Relaxed surfaces of B5Zr2TbMgNa (P-3)

Miller indices refer to the conventional cell with roughly a = 6.4 Å, c = 35.7 Å. A slab's termination, or an adsorbate's site, needn't be the most stable one. Unless it was free, the lattice is the bulk crystal's, which may come from another functional.

A (0001) slab (40 B, 8 Mg, 8 Na, 8 Tb and 16 Zr atoms), relaxed in r2SCAN+rVV10 with the first 68 atoms held:
80
Lattice="6.3718 0 0 -3.1859 5.5182 0 0 0 48.5175" pbc="T T F"
Tb 0 0 13.737
Tb -1.596 2.768 13.73
Tb 1.587 2.752 13.73
Tb 0.01 5.516 13.73
B 1.594 0.919 15.64
B 4.779 0.921 15.64
B -0.001 1.84 15.644
B 3.186 1.839 15.642
B 0 3.679 15.639
B 3.185 3.678 15.64
B -1.592 4.599 15.644
B 1.593 4.598 15.644
Zr 0 0 17.401
Zr 3.186 0 17.401
Zr -1.593 2.759 17.401
Zr 1.593 2.759 17.401
B 1.593 0.92 19.17
B 4.779 0.92 19.17
B 0 1.839 19.171
B 3.186 1.839 19.17
B 0 3.679 19.17
B 3.186 3.679 19.17
B -1.593 4.598 19.171
B 1.593 4.599 19.171
Zr 0 0 20.942
Zr 3.186 0 20.942
Zr -1.593 2.759 20.942
Zr 1.593 2.759 20.942
B 1.593 0.92 22.702
B 4.779 0.92 22.702
B 0 1.839 22.703
B 3.186 1.839 22.702
B 0 3.679 22.703
B 3.186 3.679 22.702
B -1.593 4.598 22.703
B 1.593 4.598 22.703
Zr 0 0 24.463
Zr 3.186 0 24.463
Zr -1.593 2.759 24.463
Zr 1.593 2.759 24.463
B 1.593 0.92 26.234
B 4.779 0.92 26.234
B 0 1.839 26.235
B 3.186 1.839 26.235
B 0 3.679 26.235
B 3.186 3.679 26.234
B -1.593 4.599 26.235
B 1.593 4.598 26.235
Zr 0 0 28.004
Zr 3.186 0 28.004
Zr -1.593 2.759 28.004
Zr 1.593 2.759 28.004
B 1.593 0.921 29.761
B 4.778 0.919 29.761
B 0.001 1.84 29.765
B 3.186 1.839 29.766
B 0 3.679 29.763
B 3.187 3.679 29.761
B -1.593 4.597 29.765
B 1.592 4.599 29.765
Tb 0 0 31.668
Tb 3.176 0.002 31.675
Tb 4.782 2.75 31.675
Tb 1.599 2.766 31.675
Mg 0.061 1.837 34.69
Mg -1.626 4.547 34.69
Mg 1.565 4.653 34.69
Mg 3.186 1.839 34.77
Na 1.033 1.884 7.739
Na -2.071 3.682 7.739
Na 1.038 5.471 7.739
Mg 0 3.679 10.641
Mg 1.625 0.863 10.721
Mg 4.812 0.976 10.721
Mg 3.12 3.679 10.721
Na 2.105 0.068 37.666
Na 5.26 1.789 37.666
Na 2.193 3.661 37.666
Na 0 3.679 40.501
Na 3.186 1.839 40.592

A (01-13) slab (120 B, 24 Mg, 24 Na, 24 Tb and 48 Zr atoms), relaxed in r2SCAN+rVV10 with the first 145 atoms held:
240
Lattice="6.3718 0 0 -3.1859 39.7922 0 0 0 32.7398" pbc="T T F"
B 1.593 7.42 12.075
B 4.779 7.42 12.075
Zr 0 9.412 12.175
Zr 3.186 9.412 12.175
Na -2.076 26.896 12.242
B 1.593 11.397 12.28
B 4.778 11.396 12.278
B 0 39.641 12.505
B 3.186 39.641 12.505
Zr 1.593 1.843 12.604
Zr 4.779 1.843 12.604
B 0 3.826 12.708
B 3.186 3.826 12.708
Mg 3.247 17.024 12.741
Mg 0 17.095 12.706
B 0.001 11.776 13.117
B 3.186 11.777 13.116
Na -1.058 20.517 13.105
Tb 0 33.935 13.093
Tb 3.196 33.929 13.097
B -1.593 36.052 13.136
B 1.594 36.051 13.135
Tb 1.596 13.902 13.165
Tb 4.785 13.895 13.15
B 1.593 4.209 13.544
B 4.779 4.209 13.544
Mg -1.56 30.783 13.466
Zr 0 6.192 13.648
Zr 3.186 6.192 13.648
Na 0 24.075 13.558
Mg 1.621 30.827 13.563
B 1.593 8.186 13.747
B 4.779 8.186 13.748
Na 1.018 27.659 13.909
B -0.001 36.431 13.974
B 3.186 36.43 13.974
Zr -1.593 38.415 14.077
Zr 1.593 38.415 14.077
B 0 0.615 14.177
B 3.186 0.614 14.177
B 0 8.568 14.584
B 3.186 8.569 14.584
Zr 1.593 10.56 14.684
Zr 4.779 10.56 14.684
B 0 12.545 14.788
B 3.187 12.544 14.787
Na 2.168 21.316 14.853
B 1.593 0.997 15.014
B 4.779 0.997 15.014
Zr 0 2.991 15.113
Zr 3.186 2.99 15.113
B 1.593 4.974 15.217
B 4.779 4.974 15.217
Mg 1.565 18.148 15.198
Na 3.186 24.9 15.203
Mg 4.746 18.192 15.295
B 1.592 12.924 15.626
B 4.779 12.923 15.625
Tb -1.599 35.079 15.611
Tb 1.59 35.073 15.596
B 0 37.198 15.645
B 3.185 37.199 15.644
Tb -0.01 15.046 15.664
Tb 3.186 15.04 15.669
Na -2.128 28.458 15.656
Mg -0.061 31.951 16.02
B 0 5.357 16.053
B 3.186 5.357 16.053
Mg 3.186 31.88 16.056
Zr 1.593 7.34 16.157
Zr 4.779 7.34 16.157
B 0 9.334 16.256
B 3.186 9.334 16.257
Na -1.109 22.079 16.519
B -1.592 37.579 16.483
B 1.593 37.578 16.482
Zr 0 39.563 16.586
Zr 3.186 39.563 16.586
B 1.593 1.762 16.686
B 4.779 1.762 16.686
B 1.593 9.716 17.093
B 4.779 9.716 17.093
Zr 0 11.708 17.193
Zr 3.186 11.708 17.193
B 1.592 13.692 17.296
B 4.779 13.692 17.298
Na 1.109 29.192 17.26
B 0 2.145 17.523
B 3.186 2.145 17.523
Zr 1.593 4.138 17.622
Zr 4.779 4.138 17.622
B 0 6.122 17.726
B 3.186 6.122 17.726
Mg 3.186 19.391 17.724
Mg 0.061 19.319 17.759
B 0 14.073 18.134
B 3.187 14.071 18.135
Na 2.128 22.813 18.123
Tb 0.01 36.225 18.115
Tb 3.186 36.23 18.111
Tb 1.599 16.191 18.168
Tb 4.782 16.198 18.183
B -1.592 38.347 18.153
B 1.593 38.348 18.154
Mg 1.626 33.079 18.484
B 1.593 6.504 18.562
B 4.779 6.504 18.562
Na 3.186 26.371 18.576
Mg -1.565 33.123 18.581
Zr 0 8.488 18.666
Zr 3.186 8.488 18.666
B 1.593 10.482 18.766
B 4.779 10.482 18.765
Na -2.168 29.954 18.927
B 0 38.726 18.992
B 3.185 38.727 18.992
Zr 1.593 0.918 19.095
Zr 4.779 0.918 19.095
B 0 2.91 19.195
B 3.186 2.91 19.195
B 0 10.864 19.602
B 3.186 10.864 19.602
Zr 1.593 12.856 19.702
Zr 4.779 12.856 19.702
B 0.001 14.84 19.805
B 3.186 14.84 19.805
Na -1.018 23.612 19.871
B 1.593 3.293 20.032
B 4.779 3.293 20.032
Zr 0 5.286 20.131
Zr 3.186 5.286 20.131
B 1.593 7.27 20.235
B 4.779 7.27 20.235
Mg -1.621 20.443 20.216
Na 0 27.195 20.221
Mg 1.56 20.488 20.313
B 1.593 15.219 20.643
B 4.778 15.219 20.644
Tb -1.596 37.368 20.614
Tb 1.587 37.375 20.629
Tb 0 17.336 20.687
Tb 3.176 17.341 20.682
Na 1.058 30.754 20.674
B -0.001 39.495 20.662
B 3.186 39.493 20.663
B 0 1.7 8.015
B 3.186 1.7 8.015
B 1.593 1.904 8.462
B 4.779 1.905 8.462
Zr 0 3.988 8.644
Zr 3.186 3.988 8.644
B 1.593 5.821 8.884
B 4.779 5.821 8.884
B 0 6.262 9.548
B 3.186 6.262 9.548
Tb -1.592 33.791 9.486
Tb 1.597 33.784 9.491
Zr 4.779 8.24 9.65
Zr 1.593 8.241 9.65
B 0 10.04 9.902
B 3.186 10.041 9.902
Na -1.292 18.754 9.949
Zr 0 0.708 10.144
Zr 3.186 0.708 10.143
B 1.593 2.693 10.187
B 4.779 2.693 10.187
Mg 4.777 15.585 10.362
Mg 1.589 15.772 10.363
Tb 0.004 12.563 10.468
Tb 3.183 12.565 10.472
Na 1.274 28.264 10.467
B 1.593 10.512 10.603
B 4.778 10.516 10.6
B 0.003 35.02 10.799
B 3.187 35.02 10.803
Mg 3.18 31.166 10.882
Mg 0.013 31.258 10.915
B 0 3.066 11.021
B 3.186 3.066 11.021
Zr 1.593 5.045 11.185
Zr 4.779 5.045 11.185
B 0 7.039 11.239
B 3.186 7.039 11.239
B -1.592 35.353 11.498
B 1.595 35.353 11.497
Na 1.943 19.735 11.568
Zr 0 37.296 11.611
Zr 3.187 37.297 11.611
B -1.593 39.271 11.702
B 1.593 39.271 11.702
Na 3.115 23.317 11.767
B 0 7.666 21.031
B 3.186 7.666 21.031
Mg -0.006 34.181 21.02
Mg 3.117 34.229 20.993
Zr 1.593 9.671 21.143
Zr 4.779 9.671 21.143
B 0 11.623 21.306
B 3.186 11.623 21.306
B 1.593 0.08 21.504
B 4.778 0.082 21.507
Zr 0 2.089 21.547
Zr 3.186 2.089 21.547
B 1.593 4.076 21.716
B 4.779 4.076 21.717
Na 2.127 23.573 21.685
B 1.593 12.065 21.982
B 4.779 12.064 21.982
Na 3.221 27.756 21.996
Zr 0 13.917 22.215
Zr 3.185 13.917 22.215
Na -1.974 31.501 22.196
B 1.593 15.906 22.287
B 4.777 15.909 22.287
B 0 4.461 22.542
B 3.186 4.461 22.543
Zr 1.593 6.443 22.588
Zr 4.779 6.443 22.588
Mg 0.008 20.061 22.86
Mg 3.197 20.164 22.909
B -0.001 16.248 22.973
B 3.186 16.247 22.97
B 1.593 0.952 23.147
B 4.779 0.948 23.151
Tb -0.004 38.696 23.296
Tb 3.189 38.694 23.292
Mg -1.591 35.461 23.391
Mg 1.595 35.662 23.395
Na -1.187 23.026 23.486
B 0 1.398 23.834
B 3.186 1.399 23.834
Na 1.242 32.519 23.819
Zr 1.593 3.192 24.092
Zr 4.779 3.191 24.093
B 0 5.271 24.271
B 3.186 5.271 24.272
Tb 1.595 17.499 24.269
Tb 4.777 17.515 24.257
B 1.593 5.475 24.728
B 4.779 5.475 24.728

A (01-13) slab (160 B, 32 Mg, 32 Na, 32 Tb and 64 Zr atoms), relaxed in r2SCAN+rVV10 with the first 144 atoms held:
320
Lattice="6.3718 0 0 -3.1859 39.7922 0 0 0 37.7577" pbc="T T F"
B 0 8.568 14.584
B 3.186 8.569 14.584
Zr 1.593 10.56 14.684
Zr 4.779 10.56 14.684
B 0 12.545 14.788
B 3.187 12.544 14.787
Na 2.168 21.316 14.853
B 1.593 0.997 15.014
B 4.779 0.997 15.014
Zr 0 2.991 15.113
Zr 3.186 2.99 15.113
B 1.593 4.974 15.217
B 4.779 4.974 15.217
Mg 1.565 18.148 15.198
Na 3.186 24.9 15.203
Mg 4.746 18.192 15.295
B 1.592 12.924 15.626
B 4.779 12.923 15.625
Tb -1.599 35.079 15.611
Tb 1.59 35.073 15.596
B 0 37.198 15.645
B 3.185 37.199 15.644
Tb -0.01 15.046 15.664
Tb 3.186 15.04 15.669
Na -2.128 28.458 15.656
Mg -0.061 31.951 16.02
B 0 5.357 16.053
B 3.186 5.357 16.053
Mg 3.186 31.88 16.056
Zr 1.593 7.34 16.157
Zr 4.779 7.34 16.157
B 0 9.334 16.256
B 3.186 9.334 16.257
Na -1.109 22.079 16.519
B -1.592 37.579 16.483
B 1.593 37.578 16.482
Zr 0 39.563 16.586
Zr 3.186 39.563 16.586
B 1.593 1.762 16.686
B 4.779 1.762 16.686
B 1.593 9.716 17.093
B 4.779 9.716 17.093
Zr 0 11.708 17.193
Zr 3.186 11.708 17.193
B 1.592 13.692 17.296
B 4.779 13.692 17.298
Na 1.109 29.192 17.26
B 0 2.145 17.523
B 3.186 2.145 17.523
Zr 1.593 4.138 17.622
Zr 4.779 4.138 17.622
B 0 6.122 17.726
B 3.186 6.122 17.726
Mg 3.186 19.391 17.724
Mg 0.061 19.319 17.759
B 0 14.073 18.134
B 3.187 14.071 18.135
Na 2.128 22.813 18.123
Tb 0.01 36.225 18.115
Tb 3.186 36.23 18.111
Tb 1.599 16.191 18.168
Tb 4.782 16.198 18.183
B -1.592 38.347 18.153
B 1.593 38.348 18.154
Mg 1.626 33.079 18.484
B 1.593 6.504 18.562
B 4.779 6.504 18.562
Na 3.186 26.371 18.576
Mg -1.565 33.123 18.581
Zr 0 8.488 18.666
Zr 3.186 8.488 18.666
B 1.593 10.482 18.766
B 4.779 10.482 18.765
Na -2.168 29.954 18.927
B 0 38.726 18.992
B 3.185 38.727 18.992
Zr 1.593 0.918 19.095
Zr 4.779 0.918 19.095
B 0 2.91 19.195
B 3.186 2.91 19.195
B 0 10.864 19.602
B 3.186 10.864 19.602
Zr 1.593 12.856 19.702
Zr 4.779 12.856 19.702
B 0.001 14.84 19.805
B 3.186 14.84 19.805
Na -1.018 23.612 19.871
B 1.593 3.293 20.032
B 4.779 3.293 20.032
Zr 0 5.286 20.131
Zr 3.186 5.286 20.131
B 1.593 7.27 20.235
B 4.779 7.27 20.235
Mg -1.621 20.443 20.216
Na 0 27.195 20.221
Mg 1.56 20.488 20.313
B 1.593 15.219 20.643
B 4.778 15.219 20.644
Tb -1.596 37.368 20.614
Tb 1.587 37.375 20.629
Tb 0 17.336 20.687
Tb 3.176 17.341 20.682
Na 1.058 30.754 20.674
B -0.001 39.495 20.662
B 3.186 39.493 20.663
Mg 3.124 34.247 21.038
B 0 7.652 21.071
B 3.186 7.652 21.071
Mg 0 34.175 21.074
Zr 1.593 9.636 21.175
Zr 4.779 9.636 21.175
B 0 11.629 21.275
B 3.186 11.63 21.274
B 1.593 0.082 21.499
B 4.78 0.082 21.501
Na 2.076 24.374 21.537
Zr 0 2.066 21.604
Zr 3.186 2.066 21.604
B 1.593 4.058 21.704
B 4.779 4.058 21.704
B 1.593 12.012 22.111
B 4.779 12.012 22.111
Zr 0 14.004 22.211
Zr 3.186 14.004 22.211
B 1.593 15.988 22.316
B 4.778 15.987 22.314
Na -2.076 31.488 22.278
B 0 4.44 22.541
B 3.186 4.44 22.541
Zr 1.593 6.434 22.64
Zr 4.779 6.434 22.64
B 0 8.418 22.744
B 3.186 8.417 22.744
Mg 0 21.687 22.742
Mg 3.247 21.615 22.777
Na -1.058 25.108 23.141
Tb 0 38.526 23.129
Tb 3.196 38.521 23.133
B 1.593 0.851 23.172
B 4.78 0.85 23.171
B 0.001 16.367 23.153
B 3.186 16.369 23.152
Tb 1.596 18.494 23.201
Tb 4.785 18.487 23.186
B 0 1.688 8.028
B 3.186 1.688 8.028
B 1.593 1.895 8.478
B 4.779 1.895 8.477
Zr 0 3.974 8.657
Zr 3.186 3.974 8.657
B 1.593 5.803 8.897
B 4.779 5.803 8.897
Tb -1.596 33.793 9.447
Tb 1.592 33.787 9.451
B 0 6.242 9.562
B 3.186 6.241 9.563
Zr 1.593 8.216 9.665
Zr 4.779 8.216 9.665
B 0.001 9.991 9.933
B 3.186 9.992 9.933
Na -1.328 18.73 9.985
Zr 0 0.709 10.16
Zr 3.186 0.709 10.16
B 1.593 2.688 10.203
B 4.779 2.688 10.203
Na 1.19 28.193 10.277
Tb 0.002 12.516 10.44
Tb 3.184 12.517 10.443
Mg 4.777 15.571 10.364
Mg 1.59 15.797 10.357
B 1.593 10.462 10.62
B 4.779 10.466 10.618
B 0 35.097 10.697
B 3.185 35.099 10.697
Mg 3.162 31.087 10.85
Mg -0.022 31.169 10.893
B 0 3.063 11.037
B 3.186 3.063 11.037
Zr 1.593 5.034 11.201
Zr 4.779 5.034 11.201
B 0 7.02 11.253
B 3.186 7.02 11.253
B -1.593 35.402 11.431
B 1.593 35.404 11.429
Na 1.895 19.756 11.596
Zr -0.001 37.326 11.597
Zr 3.186 37.327 11.597
B -1.593 39.283 11.72
B 1.593 39.283 11.72
Na 3.041 23.56 11.763
B 1.593 7.408 12.075
B 4.779 7.408 12.074
Na -2.125 27.816 12.081
Zr 0 9.369 12.234
Zr 3.186 9.369 12.234
B 1.593 11.359 12.242
B 4.779 11.357 12.243
B 0 39.653 12.523
B 3.186 39.653 12.523
Zr 1.593 1.848 12.622
Zr 4.779 1.848 12.622
B 0 3.819 12.731
B 3.186 3.819 12.731
Mg -0.003 17.067 12.75
Mg 3.246 17.024 12.772
Tb 0.005 33.897 12.893
Tb 3.188 33.884 12.882
B 0.001 11.761 13.066
B 3.186 11.763 13.066
Tb 1.594 13.866 13.074
Tb 4.782 13.853 13.096
Na -1.151 20.582 13.13
B -1.594 36.045 13.119
B 1.594 36.046 13.117
Na -0.11 24.202 13.438
Mg -1.561 30.876 13.543
B 1.593 4.208 13.563
B 4.779 4.208 13.563
Mg 1.621 30.812 13.588
Zr 0 6.192 13.669
Zr 3.186 6.192 13.669
B 1.593 8.172 13.768
B 4.779 8.171 13.768
Na 0.994 27.587 13.912
B -0.001 36.433 13.935
B 3.186 36.432 13.934
Zr -1.593 38.423 14.09
Zr 1.593 38.423 14.09
B 0 0.62 14.197
B 3.186 0.62 14.197
Na 3.125 27.971 22.074
Mg -1.578 35.404 23.457
B 1.593 8.807 23.559
B 4.779 8.807 23.559
Mg 1.609 35.413 23.567
Zr 0 10.784 23.665
Zr 3.186 10.784 23.665
B 1.593 12.757 23.789
B 4.779 12.757 23.788
Na 1.177 32.204 23.848
B -0.002 1.225 24.03
B 3.188 1.225 24.03
Na -0.063 28.569 23.966
Zr 1.593 3.215 24.106
Zr 4.779 3.215 24.107
B 0 5.22 24.196
B 3.186 5.22 24.196
B -0.001 13.147 24.606
B 3.185 13.147 24.606
Zr 1.593 15.134 24.666
Zr 4.778 15.134 24.665
B -0.001 17.104 24.863
B 3.186 17.106 24.863
B 1.593 5.621 25.025
B 4.779 5.621 25.025
Zr 0 7.608 25.129
Zr 3.186 7.608 25.129
B 1.593 9.595 25.234
B 4.779 9.595 25.234
Mg 1.546 22.68 25.189
Na 2.51 25.819 25.174
Mg -1.635 22.649 25.253
Na -1.866 33.051 25.594
B -0.001 2.018 25.727
B 3.187 2.018 25.727
B 1.592 17.474 25.694
B 4.776 17.477 25.691
Na 3.16 29.583 25.664
Tb -1.594 39.713 25.702
Tb 1.591 39.698 25.728
Tb -0.004 19.623 25.913
Tb 3.178 19.637 25.934
B 0 9.977 26.032
B 3.186 9.977 26.032
Mg -0.057 36.517 26.019
Mg 3.195 36.506 26.026
Zr 1.593 11.958 26.152
Zr 4.778 11.958 26.152
B -0.001 13.9 26.284
B 3.186 13.9 26.284
B 1.593 2.417 26.546
B 4.779 2.415 26.547
Zr 0 4.419 26.558
Zr 3.186 4.419 26.558
B 1.593 6.403 26.72
B 4.779 6.403 26.719
B 1.592 14.333 26.958
B 4.778 14.331 26.957
Na -0.67 25.455 26.981
Na 1.421 33.781 27.114
Zr -0.001 16.147 27.242
Zr 3.185 16.147 27.244
B 1.589 18.107 27.385
B 4.777 18.12 27.38
B 0 6.791 27.545
B 3.186 6.791 27.545
Zr 1.593 8.767 27.591
Zr 4.779 8.767 27.59
Mg 0.006 22.292 27.884
Mg 3.176 22.418 27.901
B -0.007 18.426 28.103
B 3.186 18.421 28.106
B 1.593 3.292 28.175
B 4.779 3.298 28.172
Tb -0.002 1.248 28.35
Tb 3.188 1.248 28.349
Mg 1.593 37.731 28.429
Mg -1.594 37.99 28.421
Na -1.794 34.859 28.778
B -0.001 3.747 28.853
B 3.186 3.748 28.853
Zr 1.593 5.533 29.103
Zr 4.779 5.533 29.102
B 0 7.611 29.276
B 3.186 7.611 29.275
Tb 1.591 19.654 29.408
Tb 4.773 19.756 29.359
B 1.593 7.816 29.735
B 4.779 7.816 29.735
Na 1.437 23.031 30.727

A (11-20) slab (160 B, 32 Mg, 32 Na, 32 Tb and 64 Zr atoms), relaxed in r2SCAN+rVV10 with the first 122 atoms held:
320
Lattice="11.0363 0 0 0 36.1851 0 0 0 28.1851" pbc="T T F"
Na 1.869 21.173 11.956
Na 5.466 21.173 11.995
Na 9.22 21.173 12.047
B 0.92 0 12.53
B 4.598 0 12.53
B 6.438 0 12.53
B 10.117 0 12.53
Zr 2.759 1.761 12.53
Zr 8.277 1.761 12.53
B 0.92 3.532 12.53
B 4.598 3.532 12.53
B 6.438 3.532 12.53
B 10.117 3.532 12.53
Zr 2.759 5.301 12.53
Zr 8.277 5.301 12.531
B 0.921 7.059 12.53
B 4.599 7.062 12.529
B 6.437 7.059 12.53
B 10.116 7.062 12.53
Tb 2.766 8.973 12.537
Tb 8.268 8.973 12.533
Mg 4.653 11.987 12.502
Mg 10.065 11.987 12.497
Tb 2.752 27.212 12.524
Tb 8.287 27.212 12.527
B 0.919 29.123 12.531
B 4.598 29.126 12.531
B 6.439 29.123 12.53
B 10.117 29.126 12.531
Zr 2.759 30.884 12.53
Zr 8.278 30.884 12.53
B 0.92 32.653 12.53
B 4.599 32.653 12.53
B 6.438 32.653 12.53
B 10.117 32.653 12.53
Zr 2.759 34.425 12.53
Zr 8.277 34.425 12.53
Mg 0.865 24.198 12.559
Mg 6.49 24.198 12.563
Na 7.335 15.012 13.014
Na 0.053 15.012 13.065
Na 3.649 15.012 13.105
B 1.839 0 14.123
B 3.679 0 14.123
B 7.358 0 14.123
B 9.197 0 14.123
Zr 0 1.761 14.123
Zr 5.518 1.76 14.123
B 1.839 3.532 14.123
B 3.679 3.532 14.123
B 7.357 3.532 14.123
B 9.197 3.532 14.123
Zr 0 5.301 14.123
Zr 5.518 5.301 14.123
B 1.839 7.063 14.123
B 3.679 7.059 14.124
B 7.358 7.062 14.124
B 9.197 7.061 14.123
Tb 0.002 8.973 14.114
Tb 5.518 8.966 14.123
Mg 1.839 12.067 14.123
Na 1.839 18.125 14.123
Na 9.197 18.06 14.123
Mg 9.197 24.118 14.123
Mg 3.682 24.198 14.062
Tb 5.518 27.219 14.123
Tb 11.034 27.212 14.133
B 1.839 29.124 14.123
B 3.678 29.123 14.122
B 7.358 29.126 14.122
B 9.197 29.122 14.123
Zr 0 30.884 14.124
Zr 5.518 30.884 14.123
B 1.839 32.653 14.123
B 3.679 32.653 14.123
B 7.358 32.653 14.123
B 9.197 32.653 14.123
Zr 0 34.425 14.123
Zr 5.518 34.425 14.123
Mg 7.355 11.987 14.185
Na 7.387 21.173 15.142
Na 3.702 21.173 15.233
Na 10.984 21.173 15.181
B 0.92 0 15.716
B 4.598 0 15.716
B 6.438 0 15.716
B 10.117 0 15.716
Zr 2.759 1.761 15.716
Zr 8.277 1.761 15.716
B 0.92 3.532 15.716
B 4.599 3.532 15.716
B 6.438 3.532 15.716
B 10.117 3.532 15.716
Zr 2.759 5.301 15.716
Zr 8.278 5.301 15.716
B 0.919 7.059 15.716
B 4.597 7.062 15.716
B 6.439 7.059 15.716
B 10.117 7.062 15.715
Tb 2.75 8.973 15.719
Tb 8.285 8.973 15.723
Mg 4.547 11.987 15.683
Mg 10.171 11.987 15.688
Mg 0.972 24.198 15.749
Mg 6.383 24.198 15.745
Tb 2.768 27.212 15.713
Tb 8.27 27.212 15.71
B 0.921 29.123 15.716
B 4.599 29.126 15.717
B 6.437 29.123 15.717
B 10.116 29.126 15.717
Zr 2.759 30.884 15.716
Zr 8.277 30.884 15.716
B 0.92 32.653 15.716
B 4.598 32.653 15.716
B 6.438 32.653 15.716
B 10.117 32.653 15.716
Zr 2.759 34.425 15.716
Zr 8.277 34.425 15.716
Na 1.816 15.012 16.2
Na 5.571 15.012 16.251
Na 9.167 15.012 16.291
Tb 5.491 8.466 7.214
Tb 11.025 8.452 7.203
Tb 0.036 27.721 7.211
Tb 5.519 27.752 7.182
Mg 3.458 24.674 7.46
Zr 5.516 1.744 7.7
Zr 11.035 1.743 7.701
Zr 5.515 5.142 7.68
Zr 11.034 5.14 7.681
Mg 1.989 11.66 7.688
Mg 9.094 24.436 7.732
Zr 0.003 31.044 7.681
Zr 5.518 31.053 7.68
Zr 0.002 34.443 7.7
Zr 5.519 34.445 7.701
B 1.887 6.881 7.792
B 3.599 6.887 7.807
B 7.405 6.891 7.791
B 9.116 6.891 7.806
Mg 7.481 11.799 7.826
B 1.919 29.305 7.807
B 3.631 29.316 7.792
B 7.439 29.298 7.807
B 9.15 29.294 7.791
B 1.899 0 7.868
B 3.62 0.001 7.869
B 7.417 0.001 7.869
B 9.137 0.001 7.868
B 1.884 3.456 7.853
B 3.625 3.46 7.854
B 7.402 3.457 7.852
B 9.143 3.459 7.854
B 1.892 32.728 7.854
B 3.634 32.73 7.853
B 7.412 32.727 7.855
B 9.153 32.73 7.854
Na 3.669 21.624 8.792
Na 10.89 21.48 8.851
Mg 6.13 24.642 8.932
Mg 10.337 11.595 9.046
Na 7.33 21.631 9.004
Mg 4.718 11.604 9.089
Mg 0.813 24.551 9.109
Tb 2.728 8.866 9.194
Tb 8.259 8.879 9.185
Tb 2.792 27.322 9.186
Tb 8.29 27.309 9.177
B 0.906 0.001 9.338
B 4.613 0.001 9.338
B 6.424 0.001 9.338
B 10.131 0.001 9.338
B 0.904 3.482 9.343
B 4.608 3.483 9.343
B 6.422 3.483 9.342
B 10.125 3.483 9.343
Zr 2.753 5.219 9.34
Zr 8.271 5.221 9.338
B 0.894 6.963 9.27
B 4.601 6.97 9.272
B 6.412 6.968 9.269
B 10.12 6.969 9.271
B 0.917 29.214 9.272
B 4.624 29.226 9.269
B 6.432 29.219 9.269
B 10.143 29.216 9.268
Zr 2.764 30.97 9.341
Zr 8.284 30.966 9.337
B 0.91 32.703 9.343
B 4.614 32.705 9.344
B 6.429 32.704 9.343
B 10.132 32.704 9.343
Zr 2.757 1.746 9.361
Zr 8.275 1.746 9.361
Zr 2.761 34.441 9.361
Zr 8.279 34.441 9.361
Na 1.947 14.71 9.451
Na 9.218 14.564 9.872
Na 5.573 14.668 9.862
Tb 5.513 8.923 10.799
Tb 11.031 8.917 10.806
Na 3.677 18.056 10.835
Na 7.492 18.096 10.814
Mg 3.572 24.286 10.844
Mg 9.086 24.297 10.829
Tb 0.003 27.259 10.801
Tb 5.525 27.262 10.806
Zr 5.514 5.275 10.937
Zr 11.032 5.275 10.938
B 1.835 7.041 10.915
B 3.672 7.041 10.912
B 7.353 7.043 10.912
B 9.189 7.042 10.91
Mg 1.916 11.873 10.935
Mg 7.413 11.883 10.917
B 1.845 29.144 10.911
B 3.684 29.145 10.913
B 7.364 29.143 10.909
B 9.202 29.142 10.911
Zr 0.004 30.91 10.938
Zr 5.523 30.912 10.938
B 1.831 0 10.952
B 3.687 0 10.952
B 7.349 0 10.952
B 9.205 0 10.952
Zr 5.517 1.758 10.959
Zr 11.035 1.758 10.958
B 1.83 3.514 10.952
B 3.685 3.514 10.952
B 7.348 3.515 10.952
B 9.203 3.514 10.952
B 1.833 32.672 10.952
B 3.688 32.672 10.953
B 7.352 32.671 10.952
B 9.206 32.671 10.952
Zr 0.001 34.428 10.958
Zr 5.519 34.428 10.959
B 1.853 -0.001 17.329
B 3.666 -0.001 17.328
B 7.371 0 17.328
B 9.184 -0.001 17.329
Zr 0 1.751 17.305
Zr 5.518 1.752 17.304
B 1.853 3.501 17.319
B 3.666 3.501 17.318
B 7.369 3.5 17.318
B 9.185 3.499 17.317
Zr 0.001 5.245 17.308
Zr 5.517 5.248 17.308
B 3.66 7.016 17.35
Mg 7.209 11.919 17.292
Na 3.647 18.143 17.345
Mg 9.202 24.444 17.286
B 3.668 29.169 17.35
B 9.186 29.167 17.347
Zr 0.003 30.937 17.311
Zr 5.521 30.935 17.311
B 1.853 32.683 17.319
B 3.667 32.682 17.319
B 7.371 32.683 17.319
B 9.185 32.682 17.319
Zr 0.001 34.431 17.306
Zr 5.519 34.431 17.305
B 1.853 7.017 17.351
B 7.37 7.014 17.352
B 9.178 7.006 17.353
Tb 11.016 8.895 17.436
Mg 1.701 11.791 17.403
Na 7.272 18.156 17.415
Tb 0.023 27.287 17.427
Tb 5.534 27.281 17.434
B 1.864 29.174 17.351
B 7.381 29.172 17.353
Tb 5.513 8.916 17.451
Na 10.976 18.045 17.534
Mg 3.63 24.431 17.508
Na 1.821 21.42 18.211
Na 5.475 21.507 18.295
Na 9.152 21.516 18.61
B 0.86 0 18.797
B 4.659 -0.001 18.797
B 6.378 -0.001 18.797
B 10.177 -0.001 18.797
B 0.866 3.483 18.802
B 4.651 3.482 18.803
B 6.382 3.483 18.803
B 10.17 3.48 18.803
B 0.854 6.93 18.822
B 4.649 6.924 18.834
B 6.367 6.925 18.821
B 10.174 6.907 18.834
Mg 4.321 11.744 18.766
Mg 9.745 11.653 18.846
B 4.671 29.247 18.818
B 10.191 29.248 18.812
B 0.874 29.256 18.834
B 6.391 29.254 18.836
B 0.868 32.701 18.804
B 4.655 32.699 18.801
B 6.386 32.702 18.803
B 10.173 32.699 18.802
Mg 0.858 24.498 18.928
Mg 6.635 24.534 18.868
Zr 2.76 1.753 18.959
Zr 8.277 1.753 18.958
Zr 2.765 5.182 18.962
Zr 8.279 5.173 18.959
Zr 2.757 30.999 18.962
Zr 8.274 31 18.961
Zr 2.76 34.431 18.959
Zr 8.278 34.432 18.959
Na 7.784 14.759 19.307
Na 4.041 14.965 19.31
Tb 8.289 8.434 19.439
Tb 2.76 8.486 19.408
Na 0.48 14.351 19.378
Tb 2.766 27.687 19.403
Tb 8.296 27.694 19.408
Na 6.844 11.7 20.714
